Relaxed structures: amorphous Fe52Co21Si17Nb10

A learned potential made each cell by melting and quenching, and DFT then relaxed it at 0 K.

A cell of the glass, with its volume free (Co20Fe51Nb10Si17), relaxed in r2SCAN:
98
Lattice="10.6325 0 0 0 10.6325 0 0 0 10.6325" pbc="T T T"
Co 4.765 7.082 0.005
Co 2.614 5.224 0.235
Si 3.967 3.082 0.399
Si 8.429 8.668 0.362
Fe 1.714 2.96 0.588
Fe 6.059 9.015 0.585
Fe 8.545 4.457 0.844
Si 10.032 2.372 0.882
Fe 1.059 0.631 1.139
Fe 0.765 8.671 1.109
Fe 7.857 0.099 1.224
Fe 5.005 5.153 1.347
Fe 7.071 6.708 1.33
Nb 3.318 9.608 1.261
Co 9.624 7.192 1.547
Fe 7.553 2.261 1.814
Nb 0.629 5.081 1.981
Fe 2.927 6.749 2.052
Fe 3.361 1.349 2.217
Co 5.336 2.64 2.156
Co 9.721 9.577 2.449
Fe 5.614 10.482 2.443
Fe 3.092 3.982 2.477
Co 6.9 4.583 2.723
Fe 5.13 7.893 2.671
Fe 7.479 8.75 2.779
Si 1.299 2.419 2.892
Fe 9.878 1.199 2.986
Si 9.08 3.448 3.071
Fe 9.138 5.73 3.14
Fe 1.433 0.023 3.519
Co 4.768 5.755 3.614
Si 7.583 0.44 3.696
Nb 1.01 7.901 3.66
Fe 3.544 9.521 3.837
Fe 7.098 6.647 4.066
Fe 6.918 2.683 4.217
Si 4.75 3.609 4.159
Si 9.202 7.751 4.195
Fe 5.104 1.142 4.34
Fe 2.126 5.244 4.28
Si 3.361 7.243 4.488
Fe 0.235 3.706 4.55
Si 5.672 9.522 4.823
Fe 2.705 2.76 4.851
Co 8.41 4.555 5.044
Co 9.007 2.073 5.079
Nb 9.64 10.169 5.125
Fe 10.339 5.863 5.384
Co 7.644 8.649 5.478
Co 3.245 0.523 5.572
Fe 6.215 4.907 5.591
Fe 5.425 7.283 5.564
Si 1.449 9.476 5.787
Nb 0.764 1.518 5.99
Fe 7.018 0.605 6.164
Fe 1.756 6.905 6.203
Co 5.107 2.554 6.26
Nb 3.785 4.906 6.444
Co 10.118 7.977 6.49
Fe 3.652 8.68 6.537
Si 7.512 3.051 6.571
Co 1.356 4.293 6.656
Fe 9.811 3.729 6.902
Nb 7.98 6.496 7.114
Fe 6.052 8.972 7.231
Co 2.775 2.367 7.364
Fe 4.766 0.495 7.518
Si 8.402 9.399 7.464
Fe 8.972 1.281 7.572
Fe 2.373 0.028 7.748
Fe 10.628 10.174 7.742
Co 6.141 4.302 7.904
Si 5.296 6.703 7.932
Fe 0.056 6.007 7.976
Co 1.508 8.298 8.104
Fe 6.705 1.824 8.388
Fe 2.874 6.427 8.441
Si 4.561 2.656 8.665
Fe 8.388 4.039 8.788
Si 2.158 4.071 8.857
Nb 0.52 1.876 8.987
Fe 9.824 8.308 9.071
Nb 4.251 9.144 9.105
Fe 7.005 7.976 9.201
Co 7.381 10.354 9.337
Fe 4.441 4.903 9.404
Fe 6.698 5.694 9.777
Si 1.466 9.942 9.791
Co 3.007 1.126 9.903
Fe 10.597 4.252 10.007
Fe 8.942 6.306 10.019
Fe 8.29 1.965 10.091
Co 0.628 6.542 10.26
Fe 9.77 10.622 10.33
Fe 2.522 7.716 10.416
Fe 6.327 3.465 10.465
Nb 5.509 0.913 10.628

A cell of the glass, with its volume free (Co22Fe53Nb10Si17), relaxed in r2SCAN:
102
Lattice="10.7868 0 0 0 10.7868 0 0 0 10.7868" pbc="T T T"
Si 1.509 4.042 0.123
Fe 5.758 10.014 0.324
Co 8.583 2.697 0.55
Si 0.129 8.98 0.679
Si 3.474 10.633 0.786
Nb 8.275 8.871 0.951
Co 2 1.777 1.14
Fe 5.711 1.581 1.223
Co 6.756 4.1 1.21
Co 7.551 6.346 1.154
Fe 9.882 6.823 1.176
Fe 4.009 8.208 1.239
Fe 4.38 3.717 1.289
Nb 10.068 0.461 1.646
Co 3.02 5.781 1.726
Si 5.305 6.066 1.654
Fe 10.711 2.97 1.838
Co 0.617 5.268 1.957
Co 1.549 7.583 2.127
Fe 1.779 9.988 2.264
Si 6.746 10.555 2.347
Fe 7.835 1.878 2.517
Co 2.256 3.664 2.487
Co 6.177 8.177 2.606
Co 4.544 10.092 2.649
Nb 8.813 4.598 2.656
Co 10.256 8.739 2.823
Si 8.426 7.384 3.22
Nb 3.996 1.644 3.29
Fe 6.108 3.36 3.288
Fe 1.397 1.557 3.517
Co 6.653 5.846 3.585
Fe 4.343 4.86 3.693
Fe 3.652 7.839 3.681
Fe 10.659 6.527 3.8
Fe 8.369 10.104 3.843
Fe 9.7 1.936 3.922
Fe 2.15 5.802 3.981
Fe 0.187 4.01 4.107
Si 0.028 10.52 4.11
Fe 2.881 10.187 4.361
Fe 6.707 1.067 4.547
Fe 1.293 8.403 4.461
Fe 2.52 3.383 4.742
Fe 5.538 9.505 4.668
Fe 7.938 3.273 4.866
Co 7.235 7.914 5.168
Fe 9.621 8.718 5.243
Nb 8.805 5.761 5.411
Fe 4.92 2.837 5.5
Fe 5.043 6.952 5.543
Si 6.296 4.79 5.608
Si 2.936 1.242 5.795
Fe 0.595 2.22 5.808
Si 2.607 7.145 5.948
Fe 9.325 0.805 5.969
Si 3.634 4.946 6.028
Fe 1.051 10.374 6.183
Co 5.052 0.371 6.298
Nb 0.928 5.1 6.293
Fe 7.448 10.221 6.438
Fe 3.382 9.265 6.592
Fe 9.433 3.298 6.781
Fe 6.982 2.159 6.896
Fe 0.354 7.745 6.896
Co 5.737 8.786 7.039
Fe 2.521 3.088 7.202
Si 8.614 7.789 7.203
Co 6.832 6.414 7.336
Fe 9.811 9.779 7.559
Fe 5.184 4.534 7.732
Fe 9.474 5.675 7.763
Fe 4.554 2.132 7.868
Co 2.831 0.497 8.008
Fe 0.422 1.12 8.06
Si 7.652 4.39 8.062
Fe 2.343 7.417 8.341
Fe 8.61 1.108 8.413
Fe 0.421 3.581 8.448
Si 4.911 7.017 8.365
Fe 6.058 0.397 8.505
Fe 2.824 5.067 8.463
Si 1.287 9.521 8.467
Si 0.621 5.942 8.741
Nb 7.468 9.228 9.049
Nb 4.135 9.386 9.243
Fe 10.18 7.886 9.404
Co 2.224 2.404 9.467
Fe 8.044 6.696 9.575
Nb 6.613 2.768 9.749
Si 4.143 3.691 9.737
Fe 9.937 10.407 9.846
Co 6.048 5.375 9.938
Co 4.249 1.301 10.069
Co 1.522 0.082 10.336
Fe 10.639 2.081 10.324
Fe 3.773 6.368 10.343
Nb 9.551 4.722 10.376
Fe 2.173 8.531 10.567
Fe 5.976 7.684 10.662
Fe 7.801 0.562 10.755
Co 1.333 6.382 10.762

A cell of the glass, with its volume free (Co20Fe51Nb10Si17), relaxed in r2SCAN:
98
Lattice="10.6523 0 0 0 10.6523 0 0 0 10.6523" pbc="T T T"
Nb 2.748 8.684 0.073
Fe 10.495 10.256 0.081
Nb 7.927 3.308 0.329
Co 2.079 0.91 0.541
Fe 3.871 5.629 0.624
Fe 10.377 2.057 0.716
Fe 1.46 6.546 0.846
Co 9.743 7.11 0.802
Fe 4.366 10.561 0.831
Fe 7.481 7.73 0.857
Si 5.055 7.9 0.899
Co 6.609 9.933 1.054
Fe 5.835 1.809 1.335
Fe 8.303 0.867 1.442
Fe 3.725 3.205 1.586
Nb 10.24 4.627 1.574
Co 5.934 4.264 1.744
Si 0.478 8.606 1.698
Si 7.85 5.485 1.855
Co 8.98 9.343 1.938
Si 1.425 2.59 2.287
Fe 2.072 4.884 2.409
Co 5.948 6.643 2.502
Fe 0.424 0.336 2.616
Fe 3.279 7.08 2.583
Fe 2.395 9.322 2.702
Co 4.762 8.964 2.9
Nb 3.445 0.973 3.046
Fe 9.807 2.377 3.121
Fe 6.141 0.363 3.217
Fe 7.494 2.763 3.204
Si 4.362 5.052 3.163
Co 0.786 6.763 3.226
Fe 8.984 7.168 3.204
Si 7.1 8.655 3.191
Co 5.221 2.775 3.577
Fe 8.478 0.221 3.87
Fe 2.913 3.32 4.021
Co 6.627 4.955 4.011
Fe 0.066 8.981 4.071
Fe 9.001 4.832 4.229
Fe 1.11 2.028 4.733
Fe 2.548 5.587 4.69
Fe 4.93 6.996 4.697
Co 1.89 10.408 4.8
Co 4.418 10.036 4.879
Nb 2.536 7.996 5.188
Fe 6.34 1.661 5.33
Fe 0.534 4.391 5.252
Si 10.302 6.866 5.331
Fe 6.566 9.495 5.273
Co 10.257 0.404 5.389
Fe 8.909 2.518 5.36
Fe 4.726 4.208 5.417
Nb 7.544 6.962 5.624
Fe 3.671 1.554 5.732
Co 9.032 9.006 5.669
Fe 7.175 3.99 6.072
Si 2.642 3.645 6.317
Si 8.07 0.411 6.358
Co 5.113 8.048 6.84
Fe 0.686 8.982 6.758
Si 3.259 10.013 6.756
Fe 3.339 6.021 6.925
Co 1.412 0.748 6.969
Si 10.626 2.586 6.963
Si 5.655 5.575 6.997
Fe 5.641 0.093 7.143
Nb 9.295 5.002 7.145
Fe 1.012 6.564 7.247
Co 7.489 9.138 7.585
Nb 5.261 2.597 7.68
Co 9.39 7.566 7.706
Fe 8.166 2.297 7.822
Fe 1.273 4.281 8.015
Fe 9.754 10.318 8.002
Fe 2.793 8.267 8.115
Fe 2.627 2.283 8.269
Fe 7.037 6.944 8.344
Fe 7.074 4.259 8.637
Fe 3.916 4.494 8.707
Fe 3.807 0.141 8.865
Si 4.532 6.851 8.99
Si 1.474 10.203 8.963
Fe 0.433 1.657 9.106
Co 9.79 3.587 9.33
Fe 2.313 6.225 9.292
Fe 0.344 8.102 9.389
Nb 5.649 9.122 9.385
Si 0.096 5.687 9.587
Fe 6.356 1.075 9.693
Si 8.829 1.059 9.753
Fe 8.523 9.035 9.796
Fe 8.515 5.899 9.884
Co 3.966 1.985 10.191
Si 5.43 3.616 10.305
Nb 1.785 3.755 10.49
Fe 6.217 5.899 10.511

A cell of the glass, with its volume free (Co22Fe53Nb10Si17), relaxed in r2SCAN:
102
Lattice="10.7779 0 0 0 10.7779 0 0 0 10.7779" pbc="T T T"
Si 0.783 10.359 0.153
Fe 7.65 2.019 0.35
Fe 7.691 8.223 0.397
Fe 8.855 6.061 0.507
Si 3.287 4.369 0.575
Nb 10.531 8.032 0.572
Co 2.525 8.784 0.726
Fe 3.73 1.901 0.77
Si 4.287 10.309 0.78
Fe 6.747 10.451 0.823
Co 9.696 3.482 0.979
Fe 7.156 4.406 1.099
Co 0.284 5.492 1.377
Co 5.294 8.46 1.723
Fe 2.202 0.347 1.753
Nb 10.073 1.1 1.834
Fe 1.574 2.903 1.881
Si 6.068 2.402 2.017
Co 4.938 5.55 1.996
Si 8.858 9.558 2.008
Si 7.076 6.638 2.133
Si 3.462 7.217 2.213
Co 2.361 5.219 2.492
Fe 0.516 9.571 2.617
Fe 4.06 3.338 2.663
Fe 1.217 7.364 2.704
Fe 4.911 0.55 2.782
Co 8.213 2.762 2.822
Fe 8.946 5.032 2.76
Fe 9.506 7.35 2.795
Fe 7.432 0.521 2.916
Co 3.12 9.341 3.221
Co 7.324 8.589 3.307
Si 10.458 3.201 3.409
Si 2.964 1.301 3.641
Nb 6.469 4.554 3.817
Fe 0.714 1.02 3.945
Si 5.35 9.415 3.913
Co 0.196 5.37 3.954
Fe 5.452 7.019 4.005
Co 2.046 3.374 4.221
Fe 3.907 5.069 4.395
Co 2.647 7.049 4.548
Fe 9.29 1.395 4.603
Nb 9.414 9.52 4.602
Fe 8.269 6.543 4.688
Si 7.18 2.28 4.838
Co 0.033 7.513 5.043
Co 8.867 4.004 5.112
Fe 1.577 9.396 5.062
Fe 6.815 0.058 5.18
Nb 4.603 2.474 5.219
Fe 4.126 10.672 5.471
Si 1.764 5.227 5.612
Fe 6.693 8.54 5.741
Fe 0.273 3.103 5.832
Fe 4.139 8.241 5.822
Fe 2.107 1.281 5.88
Fe 6.347 6.272 6.239
Fe 10.748 0.393 6.268
Co 10.372 5.622 6.361
Fe 6.463 3.825 6.451
Fe 2.81 3.419 6.706
Fe 4.058 5.488 6.742
Fe 8.663 7.605 6.833
Co 8.513 10.189 6.926
Si 10.696 8.876 7.042
Fe 6.111 1.142 7.148
Nb 8.735 1.974 7.097
Fe 8.238 5.172 7.273
Nb 2.043 7.289 7.272
Fe 2.15 10.071 7.411
Co 3.572 1.225 7.659
Fe 4.748 9.921 7.741
Co 0.912 2.098 8.019
Fe 4.784 3.173 7.995
Si 10.124 3.931 8.033
Fe 1.495 4.883 7.994
Co 4.966 7.367 8.023
Si 6.895 8.836 8.086
Si 6.04 5.111 8.528
Fe 10.473 0.079 8.65
Nb 10.308 6.476 8.827
Fe 7.004 2.757 8.863
Co 3.601 5.132 9.049
Fe 9.079 8.774 9.008
Fe 7.56 0.256 9.061
Fe 7.521 6.812 9.176
Fe 0.983 8.829 9.244
Si 3.345 8.526 9.273
Fe 2.85 2.797 9.416
Fe 5.155 1.077 9.6
Fe 2.786 0.131 9.724
Fe 9.516 2.151 9.719
Fe 8.415 4.405 9.707
Co 5.504 9.177 9.924
Fe 0.478 4.113 10.138
Fe 5.345 3.56 10.493
Nb 1.999 6.511 10.468
Co 1.029 1.836 10.622
Nb 5.147 6.647 10.615
Fe 9.183 10.514 10.668
